Relaxed structures from a DFT study of these cases:
- an O vacancy with 2 N in place of 2 O beside it near the interface of amorphous Al2O3 on amorphous InGaZnO4
- an O vacancy near the interface of amorphous Al2O3 on amorphous InGaZnO4

They can include metastable forms and reference structures, such as a clean host or a free molecule. Learned potentials proposed many of the starting structures, and made any amorphous part.

A periodic cell (Al52Ga20In20N2O155Zn20), relaxed in HSE06:
269
Lattice="11 0 0 0 11 0 0 0 25.6374" pbc="T T T"
O 7.493 9.433 0.065
Ga 8.443 3.631 0.161
N 10.616 8.135 0.261
In 2.747 4.008 0.572
O 5.949 7.182 0.648
Zn 3.428 0.508 0.696
Zn 6.666 10.861 0.95
O 5.884 3.142 1.116
O 9.455 5.079 1.142
Ga 5.895 5.303 1.095
In 3.872 7.544 1.058
O 0.179 0.291 1.23
In 0.264 6.376 1.338
In 8.965 8.807 1.326
Zn 1.161 9.278 1.254
O 4.072 5.362 1.379
O 3.155 9.763 1.445
O 9.119 2.514 1.573
Zn 10.748 3.449 1.597
O 3.003 2.181 1.653
O 1.972 7.474 1.914
O 1.219 4.51 2.094
O 5.462 0.273 2.378
O 8.416 10.595 2.409
Ga 5.606 2.108 2.535
Ga 10.164 0.192 2.757
O 6.516 5.478 2.872
Zn 8.533 5.638 2.882
O 8.791 7.615 3.004
O 4.525 7.775 3.073
O 0.048 9.574 3.333
In 4.062 9.881 3.435
Ga 2.72 2.051 3.46
Zn 8.739 2.708 3.494
O 0.233 6.463 3.564
Zn 2.704 7.207 3.742
O 6.984 2.019 3.763
O 4.465 2.762 3.861
Zn 4.915 4.821 3.888
Ga 1.265 4.933 3.955
O 2.704 0.371 4.145
Ga 10.274 7.982 4.063
O 10.012 1.29 4.234
In 7.241 10.921 4.241
O 1.492 3.065 4.348
O 9.223 4.38 4.304
O 3.082 5.35 4.442
In 6.104 7.469 4.393
O 5.795 9.53 4.61
Zn 1.311 10.093 4.794
O 2.714 8.75 4.918
Ga 5.633 2.487 5.449
O 7.767 6.923 5.407
O 6.062 4.284 5.502
O 8.612 10.01 5.545
Zn 0.03 3.111 5.677
O 10.584 8.191 5.84
O 0.862 4.995 5.898
O 6.598 1.04 6.013
In 8.182 4.968 5.973
O 4.974 6.888 6.12
In 9.71 0.549 6.314
In 2.757 4.126 6.335
O 4.051 2.365 6.519
O 0.76 10.764 6.616
In 3.706 8.335 6.745
Zn 0.258 6.582 6.753
In 8.658 8.239 6.805
O 9.611 2.588 6.86
Zn 2.63 0.967 6.954
O 1.418 2.612 7.159
O 4.064 10.417 7.173
Zn 5.581 5.474 7.355
O 9.441 6.261 7.453
O 1.698 7.749 7.581
In 6.315 10.854 7.644
O 7.367 4.429 7.804
Ga 0.76 9.351 7.83
O 3.956 4.519 7.976
O 7.06 8.914 7.953
O 8.443 0.439 8.091
In 8.05 2.532 8.414
Ga 4.358 2.728 8.491
O 6.03 1.89 8.633
O 10.093 9.052 8.635
In 0.264 3.034 8.83
O 4.111 8.372 8.907
O 3.25 1.211 9.023
Zn 8.538 5.48 9.022
Ga 3.794 10.268 9.056
O 5.891 6.158 9.277
O 1.899 9.827 9.288
Zn 2.275 7.658 9.541
O 10.925 1.153 9.642
O 9.416 3.726 9.572
In 6.14 8.19 9.642
O 5.551 10.428 9.784
In 9.343 10.899 9.905
O 1.702 3.922 10.007
Zn 1.647 0.545 10.143
Ga 9.994 7.888 10.15
O 4.53 3.442 10.334
O 8.371 7.004 10.25
Ga 4.706 5.3 10.366
O 0.534 6.971 10.399
Zn 6.093 1.28 10.523
O 8.059 1.445 10.591
O 3.236 6.463 10.758
Ga 2.897 3.036 11.169
O 9.771 9.383 11.291
In 1.269 5.374 11.57
O 2.207 1.439 11.724
In 9.198 2.813 11.656
Zn 7.574 6.251 11.948
O 5.888 8.506 11.949
O 3.377 9.355 11.875
O 5.461 5.939 12.032
Ga 4.226 7.519 12.008
O 10.936 3.746 12.139
O 5.277 1.237 12.25
Zn 5.004 10.35 12.335
O 8.151 4.491 12.407
O 2.891 4.282 12.493
O 10.195 1.185 12.858
Ga 1.02 1.325 13.112
Ga 9.823 8.931 13.08
O 8.323 7.757 13.21
Zn 4.399 4.897 13.447
O 0.587 8.285 13.439
Ga 2.312 9.139 13.364
O 3.297 7.355 13.555
Ga 5.987 2.036 13.698
O 0.667 5.589 13.66
Ga 6.717 8.456 13.748
O 7.832 2.197 13.848
Al 0.016 3.998 13.877
O 5.909 3.838 14.048
O 1.581 10.795 13.959
Al 7.802 4.058 14.078
O 6.296 10.203 14.071
O 1.059 2.667 14.357
Al 0.734 6.97 14.646
O 9.543 9.94 14.574
In 9.361 1.073 14.813
O 9.531 3.888 14.866
O 7.523 5.583 15.056
O 3.145 9.242 15.138
O 5.813 7.629 15.242
O 5.379 1.456 15.389
O 4.205 5.718 15.385
Al 3.706 7.523 15.351
O 10.279 7.231 15.587
Al 2 10.466 15.689
Al 6.259 10.942 15.669
O 2.039 6.769 15.774
O 3.135 3.426 15.871
Al 5.903 5.712 15.859
Al 8.726 6.481 16.041
Al 9.905 8.967 16.01
Al 1.445 2.568 16.12
O 7.898 0.311 16.244
Al 2.563 5.077 16.152
O 2.276 1.037 16.334
Al 4.679 2.786 16.408
O 8.284 8.236 16.384
O 0.51 9.689 16.4
O 10.592 1.912 16.458
O 0.769 4.286 16.456
Al 9.9 3.605 16.709
O 5.826 4.12 16.81
O 5.622 9.775 16.818
Al 6.601 8.236 16.941
O 8.983 5.161 17.217
O 8.148 2.814 17.261
O 4.049 7.7 17.319
O 6.719 6.414 17.402
Al 7.368 4.332 17.649
O 2.801 10.194 17.706
Al 8.002 1.158 17.79
O 4.374 1.942 17.914
O 2.675 5.243 17.921
Al 4.271 9.35 17.856
Al 1.05 9.594 18.104
Al 2.706 1.079 18.155
O 1.608 2.574 18.155
Al 2.842 6.907 18.368
Al 1.176 4.354 18.477
O 1.469 7.957 18.544
O 10.327 3.501 18.599
O 10.294 9.081 18.626
O 6.589 0.563 18.686
Al 10.97 1.818 18.731
O 6.855 8.528 18.729
O 9.421 0.812 18.782
O 0.131 5.748 18.828
O 0.951 0.217 18.874
Al 7.31 6.819 19.156
Al 9.521 5.059 19.305
Al 10.806 7.422 19.268
Al 5.196 1.534 19.442
O 7.568 4.743 19.371
O 9.032 6.849 19.437
O 4.667 9.384 19.643
Al 9.606 10.307 19.692
Al 6.508 9.989 19.811
O 3.457 0.916 19.886
O 3.541 6.789 19.992
O 6.021 2.85 20.446
O 1.864 4.398 20.395
O 6.051 6.418 20.355
O 0.531 1.931 20.521
O 8.116 10.202 20.546
Al 1.078 0.208 20.738
Al 4.965 7.807 20.725
Al 6.244 4.674 20.816
O 2.221 9.788 20.833
O 5.671 0.375 20.906
O 0.419 7.305 20.934
Al 3.882 10.526 20.955
O 9.808 4.791 21.12
Al 3.056 5.516 21.093
O 10.598 10.306 21.101
Al 1.403 3.061 21.483
O 6.326 8.818 21.46
O 4.489 4.656 21.713
Al 6.603 1.698 21.755
Al 0.245 5.725 21.848
Al 1.769 8.279 21.752
O 3.763 8.206 22.026
Al 7.758 9.569 22.15
O 8.32 2.156 22.209
Al 8.879 3.87 22.33
O 7.32 4.761 22.299
O 2.811 2.476 22.445
O 2.068 6.249 22.399
O 1.139 0.426 22.528
O 0.603 4.026 22.681
O 3.96 10.958 22.775
Al 4.241 3.383 22.929
Al 10.84 10.151 22.912
O 7.134 0.059 23.093
O 5.657 2.334 23.113
O 9.204 9.187 23.067
Al 2.566 0.903 23.298
N 0.825 8.607 23.361
O 10.682 6.225 23.526
Al 4.406 7.84 23.594
O 5.755 6.754 23.65
Al 8.474 1.188 23.761
Al 7.157 5.749 23.78
Al 5.423 10.825 23.781
O 10.091 0.553 24.139
O 9.325 3.973 24.069
Al 1.537 6.96 24.055
Al 9.961 7.828 24.063
Al 0.073 4.406 24.311
O 8.172 7.138 24.3
O 5.394 9.149 24.263
O 4.169 3.501 24.678
O 3.14 7.441 24.706
O 2.067 0.803 24.936
Al 6.687 8.035 24.942
O 7.59 2.041 25.007
Al 5.777 2.55 25.038
O 6.933 4.692 25.21
O 1.34 5.44 25.158
O 5.228 0.779 25.26
Al 0.367 1.159 25.337
O 0.441 2.951 25.386
